Relaxed structures from a DFT study of a Si vacancy near the interface of Si3N4 on Si(001)

They can include metastable forms and reference structures, such as a clean host or a free molecule. Learned potentials proposed many of the starting structures, and made any amorphous part.

A periodic cell (H18N72Si162, charge -2), relaxed in r2SCAN:
252
Lattice="11.5491 0 0 0 11.5491 0 0.5542 0.4135 28.1478" pbc="T T T"
H 7.31 2.575 0.029
N 6.926 3.526 0.028
N 11.392 5.094 0.057
Si 6.535 8.938 0.078
N 6.53 10.627 0.134
H 0.207 6.005 0.311
N 4.133 0.2 0.63
N 4.113 4.162 0.577
Si 9.763 0.523 0.78
Si 9.872 4.682 0.904
Si 9.702 8.479 0.99
Si 5.646 3.834 1.172
Si 2.543 11.391 1.295
Si 2.817 7.487 1.354
Si 5.646 11.417 1.447
Si 5.219 7.763 1.569
Si 1.091 3.034 1.707
Si 10.187 2.585 2.04
Si 2.079 5.426 2.426
Si 9.796 6.427 2.41
Si 6.048 1.948 2.54
Si 2.203 9.445 2.545
Si 9.69 10.251 2.474
Si 5.944 5.768 2.553
Si 5.745 9.646 2.925
Si 2.006 1.385 3.07
Si 8.182 2.226 3.66
Si 0.176 9.834 3.742
Si 0.19 6.01 3.772
Si 7.909 6.079 3.806
Si 3.985 5.687 3.889
Si 7.875 9.874 3.936
Si 4.13 1.884 3.996
Si 3.871 9.674 4.216
Si 0.598 0.303 4.898
Si 0.15 3.923 4.974
Si 7.996 4.093 5.12
Si 0.189 7.907 5.145
Si 8.056 0.328 5.16
Si 4.05 3.855 5.306
Si 3.982 7.638 5.308
Si 7.911 7.923 5.25
Si 4.159 0.087 5.467
Si 10.084 0.302 6.386
Si 2.01 4.008 6.485
Si 6.054 4.008 6.525
Si 9.918 4.109 6.491
Si 6.171 0.19 6.643
Si 2.057 7.821 6.605
Si 5.973 7.832 6.582
Si 9.861 7.901 6.566
Si 2.172 0.172 6.662
Si 9.898 2.18 7.849
Si 9.94 9.878 7.845
Si 2.096 2.149 7.935
Si 2.09 5.889 7.924
Si 6.01 5.916 7.932
Si 9.848 5.975 7.93
Si 6.056 9.763 7.942
Si 6.044 2.138 7.956
Si 2.147 9.749 7.955
Si 0.199 2.148 9.313
Si 7.99 2.143 9.269
Si 4.058 2.154 9.257
Si 0.206 5.937 9.316
Si 4.045 5.954 9.255
Si 7.926 5.959 9.295
Si 0.238 9.764 9.321
Si 4.098 9.781 9.282
Si 7.994 9.78 9.269
Si 0.214 0.185 10.609
Si 4.061 0.192 10.572
Si 7.941 0.193 10.576
Si 0.212 4.059 10.715
Si 4.046 4.069 10.652
Si 7.935 4.063 10.681
Si 0.225 7.828 10.717
Si 4.072 7.848 10.672
Si 7.934 7.85 10.694
Si 2.147 0.211 11.941
Si 5.993 0.23 11.9
Si 5.962 4.083 12.014
Si 9.84 11.674 11.95
Si 2.155 4.081 12.072
Si 9.841 4.068 12.07
Si 2.166 7.842 12.093
Si 9.841 7.79 12.084
Si 5.974 7.85 12.07
Si 2.178 2.108 13.339
Si 5.915 2.131 13.297
Si 9.836 2.06 13.256
Si 9.825 9.76 13.342
Si 2.109 9.86 13.315
Si 6.007 9.881 13.265
Si 5.927 5.921 13.527
Si 2.175 5.937 13.576
Si 9.836 5.919 13.573
Si 7.88 2.022 14.521
Si 11.757 2.028 14.584
Si 4.075 10.024 14.566
Si 7.887 9.742 14.67
Si 11.738 9.783 14.699
Si 4.054 2.193 14.78
Si 7.841 5.846 14.906
Si 11.795 5.928 14.969
Si 4.061 5.932 15.088
Si 7.864 11.723 15.92
Si 4.138 8.222 15.971
Si 11.664 11.728 16.011
Si 4.028 0.282 16.123
Si 7.877 3.741 16.075
Si 11.733 3.795 16.09
Si 7.785 7.865 16.141
Si 11.859 7.981 16.234
Si 4.009 3.808 16.561
H 9.632 9.79 17.119
Si 9.701 0.681 17.276
Si 9.809 3.157 17.277
Si 9.757 8.302 17.298
Si 2.371 8.678 17.397
Si 6.039 11.702 17.389
Si 2.004 11.789 17.403
Si 5.918 8.524 17.471
Si 6.172 3.218 17.646
Si 1.814 3.311 17.734
N 6.088 10.131 18.18
N 2.12 10.246 18.262
N 6.273 1.548 18.463
N 1.634 1.641 18.487
N 2.778 7.433 18.553
H 6.389 6.676 18.834
N 5.658 7.378 18.756
N 9.812 3.994 18.87
N 6.646 4.336 18.946
N 1.339 4.52 18.947
H 11.593 7.182 18.893
H 6.82 10.097 18.9
N 4.018 5.098 19.446
Si 4.181 6.831 19.426
N 11.134 9.892 19.436
Si 9.932 11.159 19.395
Si 1.359 7.331 19.542
Si 9.821 8.717 19.606
Si 8.228 4.061 19.663
Si 11.333 4.243 19.771
Si 1.248 10.148 19.794
Si 0.787 1.367 20.057
N 8.748 10.082 20.11
N 10.672 0.87 20.226
Si 6.408 1.685 20.23
Si 5.371 4.304 20.203
Si 2.47 4.887 20.275
H 10.052 1.647 20.423
N 7.825 2.614 20.602
N 1.634 8.73 20.551
N 5.105 2.709 20.719
N 0.505 2.922 20.67
N 1.739 6.329 20.82
N 1.593 11.531 20.808
H 4.007 10.268 20.877
N 9.292 7.764 20.969
H 6.123 8.684 21.032
N 8.39 5.046 21.07
N 4.148 7.165 21.2
N 10.946 5.061 21.277
N 5.987 0.568 21.523
Si 2.571 7.72 21.543
H 6.497 5.807 21.636
Si 8.349 9.224 21.596
N 5.769 5.105 21.682
Si 9.586 6.154 21.677
N 6.622 9.234 21.73
N 3.075 4.361 21.822
N 3.986 10.394 21.891
Si 8.296 3.586 21.984
Si 11.243 3.477 22.062
Si 4.879 1.8 22.186
Si 4.264 5.689 22.242
Si 2.648 11.468 22.243
Si 5.697 10.576 22.313
N 3.161 1.57 22.362
N 9.773 2.764 22.373
H 11.59 8.758 22.523
H 11.005 11.573 22.815
Si 2.491 3.095 22.856
N 11.293 7.95 23.058
N 2.389 8.067 23.126
N 0.806 3.018 23.236
N 8.962 9.547 23.222
N 9.246 6.432 23.392
N 7.971 3.81 23.681
Si 9.797 8.084 23.834
N 2.076 10.831 23.807
N 10.873 11.525 23.824
N 8.197 0.949 23.873
N 5.405 2.024 23.855
Si 9.083 2.418 23.902
N 4.168 5.92 23.936
Si 1.09 7.405 23.952
N 6.039 10.823 24.018
N 1.335 5.766 24.134
Si 9.208 11.085 24.196
H 4.411 7.91 24.302
Si 2.644 9.239 24.329
N 3.06 3.501 24.392
Si 6.564 0.883 24.479
Si 8.338 5.344 24.45
H 0.58 5.275 24.613
N 4.281 8.838 24.694
Si 2.798 5.163 24.801
Si 0.781 11.534 24.791
Si 11.972 2.732 24.874
N 6.983 6.303 24.852
Si 5.443 5.624 25.049
N 10.256 2.526 25.064
Si 4.436 2.797 25.134
N 1.385 8.418 25.334
Si 5.534 9.782 25.314
N 1.27 1.464 25.568
N 10.065 8.396 25.553
N 5.221 4.134 25.831
N 11.932 4.07 25.935
N 9.097 4.929 25.948
N 8.784 10.835 25.863
N 11.874 10.69 26.149
N 6.544 1.007 26.219
Si 10.27 3.756 26.228
N 6.947 8.855 26.271
Si 11.638 9.017 26.271
N 3.868 1.763 26.402
Si 6.699 7.095 26.413
Si 8.785 9.221 26.368
N 2.805 5.23 26.539
N 5.122 6.547 26.524
N 4.7 10.606 26.524
Si 2.237 1.678 27.035
H 3.987 10.062 26.994
Si 4.995 0.648 27.055
Si 7.98 11.934 27.06
Si 1.406 4.525 27.229
Si 4.442 5.071 27.185
H 10.129 3.292 27.602
Si 8.566 5.121 27.626
N 7.733 6.594 27.633
Si 11.982 11.043 27.836
N 9.035 1.31 27.911
N 11.58 9.226 28.027
N 2.039 11.796 28.031
N 1.796 3.059 28.071
H 8.302 7.312 28.068
H 2.993 8.138 28.075
N 8.82 8.995 28.075

A periodic cell (H18N72Si162, charge -2), relaxed in r2SCAN:
252
Lattice="11.5491 0 0 0 11.5491 0 0.5542 0.4135 28.1478" pbc="T T T"
N 8.585 0.964 0.116
N 11.309 4.943 0.055
Si 6.623 8.981 0.144
N 6.637 10.677 0.208
N 3.977 3.911 0.474
H 0.143 5.756 0.524
N 4.184 0.211 0.585
Si 9.796 4.468 0.884
Si 9.945 0.133 0.985
Si 9.79 8.343 0.993
Si 2.436 3.329 1.211
Si 5.573 3.797 1.206
Si 2.561 0.055 1.301
Si 2.789 7.721 1.36
Si 9.182 2.155 1.532
Si 5.198 7.828 1.549
Si 5.636 11.433 1.48
Si 2.094 5.623 2.351
Si 9.779 6.245 2.383
Si 5.875 5.796 2.508
Si 5.846 1.938 2.626
Si 2.165 9.66 2.585
Si 9.734 9.985 2.606
Si 1.889 1.751 2.796
Si 5.715 9.654 2.951
Si 7.925 2.099 3.661
Si 0.167 5.917 3.765
Si 7.864 5.999 3.765
Si 3.939 5.727 3.881
Si 0.18 9.913 3.913
Si 3.909 1.897 3.969
Si 7.826 9.793 3.965
Si 3.831 9.71 4.237
Si 0.113 3.761 4.914
Si 0.234 0.471 5.06
Si 7.944 4.019 5.087
Si 0.156 7.862 5.107
Si 7.926 0.23 5.207
Si 7.852 7.83 5.248
Si 3.97 3.86 5.276
Si 3.929 7.66 5.312
Si 3.965 0.124 5.476
Si 9.882 4.023 6.45
Si 9.909 0.156 6.518
Si 1.937 3.958 6.471
Si 5.986 3.97 6.497
Si 6.003 0.159 6.63
Si 1.992 7.78 6.606
Si 5.914 7.791 6.588
Si 9.817 7.822 6.55
Si 1.955 0.145 6.658
Si 2.03 2.108 7.941
Si 5.97 2.108 7.95
Si 9.803 2.117 7.86
Si 2.023 5.84 7.91
Si 5.947 5.869 7.926
Si 9.78 5.89 7.903
Si 5.955 9.73 7.942
Si 9.78 9.767 7.9
Si 2.058 9.724 7.951
Si 3.979 5.907 9.25
Si 3.991 2.119 9.261
Si 7.912 2.118 9.278
Si 11.674 2.12 9.305
Si 7.865 5.918 9.29
Si 11.687 5.894 9.302
Si 4.004 9.729 9.283
Si 7.872 9.708 9.309
Si 11.693 9.717 9.313
Si 4.006 11.699 10.567
Si 7.877 11.703 10.574
Si 11.702 11.7 10.593
Si 3.992 4.033 10.659
Si 7.868 4.034 10.688
Si 11.701 4.026 10.714
Si 4.009 7.803 10.674
Si 7.841 7.792 10.719
Si 11.704 7.788 10.708
Si 2.09 0.18 11.93
Si 5.939 0.194 11.901
Si 9.787 11.649 11.942
Si 5.907 4.06 12.025
Si 9.786 4.046 12.07
Si 2.098 4.055 12.072
Si 2.102 7.808 12.088
Si 5.901 7.799 12.088
Si 9.776 7.761 12.079
Si 9.795 2.036 13.251
Si 2.136 2.079 13.332
Si 5.875 2.101 13.297
Si 9.785 9.736 13.334
Si 2.064 9.833 13.309
Si 5.964 9.845 13.263
Si 5.874 5.89 13.548
Si 2.128 5.913 13.577
Si 9.79 5.899 13.574
Si 7.845 2.002 14.521
Si 11.72 2.009 14.579
Si 4.035 10.008 14.56
Si 7.855 9.727 14.666
Si 11.699 9.765 14.701
Si 4.017 2.175 14.775
Si 7.803 5.833 14.913
Si 11.752 5.916 14.972
Si 4.016 5.913 15.096
Si 7.846 11.707 15.926
Si 4.113 8.21 15.966
Si 11.641 11.714 16.013
Si 4.008 0.269 16.118
Si 7.867 3.729 16.07
Si 11.72 3.782 16.083
Si 7.769 7.857 16.144
Si 11.832 7.97 16.244
Si 3.991 3.796 16.554
H 9.606 9.789 17.153
Si 9.685 0.675 17.284
Si 9.803 3.148 17.272
Si 9.734 8.299 17.317
Si 2.356 8.678 17.394
Si 6.023 11.696 17.389
Si 1.991 11.785 17.395
Si 5.904 8.524 17.457
Si 6.168 3.216 17.636
Si 1.814 3.311 17.722
N 6.062 10.126 18.187
N 2.113 10.248 18.266
N 6.273 1.547 18.465
N 1.631 1.641 18.484
N 2.778 7.441 18.559
N 5.665 7.373 18.743
H 6.376 6.647 18.774
N 9.82 4.008 18.862
N 6.654 4.342 18.938
N 1.351 4.535 18.936
H 11.589 7.191 18.92
H 6.801 10.088 18.901
N 4.03 5.104 19.444
Si 4.189 6.837 19.411
Si 9.937 11.174 19.41
Si 1.364 7.342 19.55
N 11.138 9.904 19.459
Si 8.239 4.083 19.65
Si 9.822 8.735 19.625
Si 11.344 4.26 19.75
Si 1.256 10.158 19.8
Si 0.8 1.376 20.053
N 8.757 10.104 20.147
N 10.687 0.88 20.242
Si 6.431 1.696 20.219
Si 5.385 4.312 20.192
Si 2.482 4.897 20.266
H 10.069 1.665 20.415
N 7.844 2.634 20.596
N 1.643 8.742 20.562
N 5.129 2.719 20.721
N 0.519 2.939 20.652
N 1.761 6.339 20.825
N 1.615 11.546 20.819
H 4.062 10.278 20.894
N 9.311 7.793 21.009
N 8.408 5.071 21.064
H 6.15 8.694 21.093
N 4.175 7.179 21.189
N 10.964 5.082 21.267
N 6.031 0.586 21.531
Si 2.599 7.732 21.533
H 6.516 5.823 21.602
Si 8.376 9.255 21.636
N 5.796 5.115 21.672
Si 9.607 6.173 21.68
N 3.102 4.377 21.817
N 6.651 9.247 21.787
N 4.03 10.416 21.906
Si 11.268 3.499 22.04
Si 8.313 3.608 21.968
Si 4.924 1.815 22.187
Si 4.294 5.708 22.225
Si 2.683 11.481 22.243
Si 5.737 10.608 22.337
N 3.207 1.581 22.384
N 9.796 2.795 22.365
H 11.608 8.783 22.505
Si 2.521 3.109 22.845
H 11.044 11.556 22.837
N 11.321 7.989 23.067
N 2.44 8.085 23.118
N 0.833 3.028 23.211
N 8.985 9.581 23.278
N 9.288 6.447 23.411
N 7.991 3.829 23.672
N 2.126 10.832 23.813
N 10.922 11.533 23.849
N 8.249 0.967 23.888
N 5.476 2.058 23.85
Si 9.114 2.443 23.886
N 4.212 5.948 23.927
Si 1.129 7.432 23.928
Si 9.831 8.113 23.854
N 6.091 10.87 24.048
N 1.364 5.785 24.068
H 4.492 7.95 24.237
Si 2.705 9.242 24.33
Si 9.266 11.125 24.251
N 3.086 3.531 24.386
Si 8.359 5.36 24.439
Si 6.631 0.922 24.51
H 0.601 5.278 24.506
N 4.351 8.848 24.689
Si 11.997 2.728 24.839
Si 2.819 5.205 24.762
Si 0.838 11.524 24.797
N 7.016 6.331 24.862
Si 5.479 5.659 25.044
N 10.28 2.523 25.058
Si 4.471 2.808 25.09
N 1.443 8.41 25.327
Si 5.611 9.787 25.313
N 1.31 1.475 25.532
N 10.108 8.44 25.569
N 5.226 4.159 25.813
N 11.956 4.093 25.871
N 9.077 4.895 25.954
N 8.902 10.944 25.978
Si 10.309 3.78 26.192
N 11.952 10.674 26.163
N 6.659 1.089 26.276
N 3.956 1.715 26.308
N 7.032 8.888 26.255
Si 11.703 8.997 26.275
Si 6.766 7.133 26.429
Si 8.851 9.287 26.403
N 2.795 5.35 26.497
N 4.815 10.6 26.543
N 5.196 6.54 26.582
Si 2.331 1.687 26.944
Si 5.074 0.653 27.045
Si 4.417 5.085 27.109
H 4.16 10.049 27.085
Si 8.077 0.483 27.196
Si 1.413 4.538 27.169
H 7.081 3.222 27.446
H 10.251 3.257 27.548
Si 8.506 5.107 27.61
N 7.819 6.647 27.637
Si 0.582 10.97 27.842
N 2.061 3.137 27.896
N 7.254 4.027 28.039
H 8.449 7.351 28.008
N 11.668 9.164 28.03
N 2.106 11.843 27.981
H 3.006 8.33 28.064
N 8.897 9.024 28.099

A periodic cell (H18N72Si162, charge -1, net moment 1 μB), relaxed in r2SCAN:
252
Lattice="11.5491 0 0 0 11.5491 0 0.5542 0.4135 28.1478" pbc="T T T"
N 6.838 3.545 0.014
N 11.393 5.03 0.083
Si 6.563 8.957 0.062
N 6.555 10.646 0.124
H 0.124 5.983 0.279
N 4.006 3.883 0.494
N 4.158 0.234 0.576
Si 9.731 0.478 0.796
Si 9.906 4.574 0.965
Si 9.722 8.48 0.98
Si 2.439 3.368 1.213
Si 5.624 3.785 1.22
Si 2.543 0.018 1.267
Si 2.814 7.719 1.341
Si 5.645 11.431 1.418
Si 5.211 7.835 1.556
Si 9.996 2.436 2.169
Si 2.125 5.641 2.343
Si 9.768 6.399 2.374
Si 5.88 5.803 2.509
Si 9.659 10.229 2.483
Si 5.988 1.923 2.6
Si 2.181 9.647 2.568
Si 2.001 1.743 2.822
Si 5.728 9.687 2.93
Si 8.085 2.182 3.705
Si 0.185 6.043 3.694
Si 7.873 6.056 3.768
Si 0.135 9.929 3.772
Si 3.96 5.767 3.89
Si 7.845 9.868 3.944
Si 4.04 1.915 3.984
Si 3.851 9.74 4.223
Si 0.321 0.327 5.11
Si 0.152 4.118 5.12
Si 7.936 4.084 5.111
Si 0.173 7.942 5.13
Si 7.96 0.294 5.211
Si 7.863 7.901 5.231
Si 4.032 3.897 5.272
Si 3.96 7.701 5.312
Si 4.045 0.141 5.479
Si 9.928 0.22 6.522
Si 2.048 4.015 6.533
Si 6.011 4.026 6.535
Si 9.828 4.079 6.52
Si 9.821 7.878 6.544
Si 2.029 7.842 6.604
Si 5.941 7.846 6.592
Si 2.06 0.184 6.687
Si 6.061 0.201 6.657
Si 9.832 2.155 7.895
Si 2.059 5.92 7.94
Si 5.971 5.93 7.941
Si 9.81 5.972 7.936
Si 9.837 9.809 7.912
Si 2.054 2.146 7.971
Si 5.993 2.151 7.966
Si 2.096 9.756 7.975
Si 5.994 9.771 7.957
Si 4.021 2.159 9.281
Si 7.928 2.152 9.3
Si 11.7 2.155 9.335
Si 11.718 5.936 9.324
Si 4.014 5.96 9.273
Si 7.885 5.959 9.306
Si 0.183 9.751 9.335
Si 4.045 9.773 9.301
Si 7.912 9.754 9.315
Si 4.026 0.189 10.585
Si 7.9 0.189 10.592
Si 11.724 0.18 10.615
Si 4.011 4.074 10.67
Si 7.892 4.07 10.702
Si 11.725 4.065 10.731
Si 4.032 7.847 10.694
Si 7.878 7.834 10.727
Si 11.736 7.823 10.733
Si 2.111 0.208 11.948
Si 5.958 0.226 11.914
Si 5.925 4.088 12.034
Si 9.806 11.675 11.958
Si 2.121 4.084 12.087
Si 9.806 4.075 12.083
Si 2.129 7.837 12.11
Si 5.929 7.835 12.099
Si 9.803 7.787 12.095
Si 2.151 2.106 13.345
Si 5.889 2.13 13.306
Si 9.812 2.062 13.261
Si 9.8 9.761 13.347
Si 2.08 9.859 13.323
Si 5.98 9.876 13.275
Si 2.148 5.936 13.593
Si 5.892 5.915 13.554
Si 9.809 5.922 13.585
Si 7.859 2.022 14.524
Si 11.733 2.026 14.589
Si 4.05 10.024 14.571
Si 7.867 9.741 14.674
Si 11.713 9.781 14.708
Si 4.03 2.194 14.785
Si 7.818 5.847 14.917
Si 11.769 5.928 14.981
Si 4.033 5.929 15.108
Si 7.854 11.722 15.921
Si 4.123 8.223 15.974
Si 11.647 11.727 16.017
Si 4.015 0.282 16.125
Si 7.872 3.743 16.076
Si 11.723 3.794 16.095
Si 7.773 7.868 16.146
Si 11.844 7.981 16.242
Si 3.999 3.807 16.568
H 9.617 9.791 17.132
Si 9.687 0.68 17.283
Si 9.802 3.155 17.28
Si 9.744 8.302 17.305
Si 2.362 8.68 17.4
Si 6.032 11.703 17.385
Si 1.994 11.788 17.402
Si 5.909 8.53 17.468
Si 6.174 3.22 17.642
Si 1.812 3.311 17.733
N 6.077 10.135 18.181
N 2.113 10.248 18.263
N 1.629 1.641 18.484
N 6.282 1.551 18.454
N 2.774 7.437 18.556
H 6.386 6.673 18.817
N 5.659 7.382 18.751
N 9.812 3.999 18.871
N 6.654 4.338 18.944
N 1.343 4.526 18.943
H 11.589 7.183 18.906
H 6.811 10.099 18.9
N 4.024 5.102 19.44
Si 4.183 6.835 19.418
N 11.133 9.889 19.442
Si 9.929 11.154 19.401
Si 1.358 7.335 19.548
Si 9.823 8.712 19.613
Si 8.232 4.067 19.668
Si 11.336 4.249 19.761
Si 1.246 10.149 19.796
Si 0.785 1.367 20.053
N 8.749 10.076 20.119
N 10.671 0.868 20.228
Si 6.419 1.685 20.215
Si 5.375 4.303 20.191
Si 2.477 4.894 20.269
H 10.05 1.649 20.411
N 7.829 2.618 20.607
N 1.636 8.734 20.558
N 5.11 2.705 20.699
N 0.507 2.925 20.659
N 1.749 6.332 20.823
N 1.593 11.535 20.811
H 4.009 10.262 20.869
N 9.299 7.758 20.981
H 6.134 8.671 21.028
N 8.396 5.047 21.081
N 4.16 7.17 21.195
N 10.954 5.067 21.271
N 5.994 0.559 21.501
Si 2.582 7.724 21.541
H 6.521 5.793 21.616
Si 8.354 9.215 21.6
N 5.784 5.101 21.671
Si 9.597 6.15 21.684
N 6.627 9.219 21.733
N 3.094 4.372 21.817
N 3.992 10.393 21.882
Si 11.251 3.485 22.048
Si 8.301 3.587 21.99
Si 4.889 1.794 22.156
Si 4.289 5.7 22.228
Si 2.657 11.469 22.235
Si 5.705 10.57 22.295
N 3.173 1.573 22.36
N 9.784 2.773 22.376
H 11.596 8.759 22.501
Si 2.506 3.103 22.84
H 11.026 11.563 22.8
N 11.307 7.96 23.055
N 2.412 8.072 23.126
N 0.821 3.036 23.218
N 8.97 9.536 23.227
N 9.276 6.418 23.414
N 7.988 3.806 23.698
N 5.442 2.029 23.813
Si 9.817 8.08 23.836
N 2.099 10.831 23.807
N 10.893 11.517 23.81
N 8.222 0.94 23.851
Si 9.102 2.411 23.9
N 4.217 5.936 23.932
Si 1.105 7.422 23.945
N 6.053 10.817 24.003
N 1.356 5.779 24.103
H 4.441 7.915 24.248
Si 9.229 11.077 24.179
Si 2.671 9.241 24.329
Si 6.588 0.877 24.447
N 3.082 3.52 24.377
Si 8.376 5.326 24.477
H 0.598 5.271 24.554
N 4.306 8.817 24.696
Si 11.982 2.738 24.845
Si 2.822 5.191 24.762
Si 0.8 11.534 24.777
N 7.026 6.296 24.89
Si 5.485 5.624 25.046
N 10.274 2.513 25.066
Si 4.463 2.782 25.074
N 1.405 8.429 25.334
Si 5.563 9.764 25.296
N 1.294 1.478 25.528
N 10.095 8.394 25.557
N 5.231 4.119 25.807
N 8.803 10.829 25.849
N 11.945 4.075 25.909
N 9.104 4.886 25.999
N 11.889 10.71 26.149
N 6.577 1.005 26.187
Si 10.297 3.726 26.248
N 3.921 1.713 26.306
N 6.978 8.836 26.281
Si 11.664 9.034 26.273
Si 8.815 9.22 26.36
N 2.811 5.32 26.498
Si 6.757 7.074 26.455
N 4.748 10.575 26.524
N 5.19 6.49 26.598
Si 2.304 1.701 26.944
Si 5.036 0.629 27.009
H 4.048 10.033 27.013
Si 8.005 11.937 27.032
Si 4.429 5.028 27.105
Si 1.415 4.556 27.177
H 10.236 3.261 27.629
Si 8.575 5.089 27.676
N 7.795 6.594 27.686
Si 12.01 11.079 27.832
N 9.058 1.32 27.877
N 2.048 3.155 27.938
N 11.607 9.244 28.032
N 2.051 11.869 27.994
H 7.728 2.991 28.103
H 8.393 7.32 28.068
H 3 8.318 28.053
N 8.845 9.01 28.069
